Relaxed structures: Tl2VCS

In Tl2VCS, the spins of the V atoms were started parallel, alternating in sign from one plane of V to the next, or absent. Indices refer to the conventional cell of the ordered crystal (P-6m2). The atoms, the lattice and the sizes of the moments relaxed in each state.

Tl2VCS (P-6m2), spins ferromagnetic, relaxed in LDA (VASP):
{"group": "P-6m2", "cell": {"a": 3.422, "c": 9.236}, "sites": [["C", "1b", 0, 0, 0.5], ["S", "1a", 0, 0, 0], ["Tl", "2h", "1/3", "2/3", 0.207], ["V", "1d", "1/3", "2/3", 0.5]]}

Tl2VCS (P-6m2), spins ferromagnetic, relaxed in PW91 (ABINIT) (doubtful):
{"group": "P-6m2", "cell": {"a": 3.532, "c": 9.5}, "sites": [["C", "1b", 0, 0, 0.5], ["S", "1a", 0, 0, 0], ["Tl", "2h", "1/3", "2/3", 0.2042], ["V", "1d", "1/3", "2/3", 0.5]]}

Tl2VCS (P-6m2), spins ferromagnetic, relaxed in SCAN (VASP) (doubtful):
{"group": "P-6m2", "cell": {"a": 3.544, "c": 9.361}, "sites": [["C", "1b", 0, 0, 0.5], ["S", "1a", 0, 0, 0], ["Tl", "2h", "1/3", "2/3", 0.2036], ["V", "1d", "1/3", "2/3", 0.5]]}

Tl2VCS (P-6m2), spins alternating (0001) planes, relaxed in LDA (VASP):
{"group": "P-6m2", "cell": {"a": 3.421, "c": 9.237}, "sites": [["C", "1b", 0, 0, 0.5], ["S", "1a", 0, 0, 0], ["Tl", "2i", "2/3", "1/3", 0.207], ["V", "1f", "2/3", "1/3", 0.5]]}

Tl2VCS (started in P-6m2), spins alternating (10-10) planes, relaxed in LDA (VASP):
{"group": "Amm2", "cell": {"a": 9.235, "b": 3.419, "c": 5.93}, "sites": [["C", "2b", 0.5, 0, 0.0011], ["S", "2a", 0, 0, 0.9997], ["Tl", "4c", 0.207, 0, 0.3327], ["V", "2b", 0.5, 0, 0.3338]]}

Tl2VCS (started in P-6m2), spins alternating (10-11) planes, relaxed in LDA (VASP):
{"group": "Amm2", "cell": {"a": 9.236, "b": 3.42, "c": 5.931}, "sites": [["C", "2b", 0.5, 0, 0.0019], ["S", "2a", 0, 0, 0.9993], ["Tl", "4c", 0.207, 0, 0.332], ["V", "2b", 0.5, 0, 0.3349]]}

Tl2VCS (P-6m2), no spin, relaxed in LDA (VASP):
{"group": "P-6m2", "cell": {"a": 3.422, "c": 9.236}, "sites": [["C", "1b", 0, 0, 0.5], ["S", "1a", 0, 0, 0], ["Tl", "2h", "1/3", "2/3", 0.207], ["V", "1d", "1/3", "2/3", 0.5]]}

Tl2VCS (P-6m2), no spin, relaxed in PW91 (ABINIT):
{"group": "P-6m2", "cell": {"a": 3.509, "c": 9.514}, "sites": [["C", "1b", 0, 0, 0.5], ["S", "1a", 0, 0, 0], ["Tl", "2h", "1/3", "2/3", 0.2047], ["V", "1d", "1/3", "2/3", 0.5]]}

Tl2VCS (P-6m2), no spin, relaxed in SCAN (VASP):
{"group": "P-6m2", "cell": {"a": 3.478, "c": 9.379}, "sites": [["C", "1b", 0, 0, 0.5], ["S", "1a", 0, 0, 0], ["Tl", "2h", "1/3", "2/3", 0.2052], ["V", "1d", "1/3", "2/3", 0.5]]}
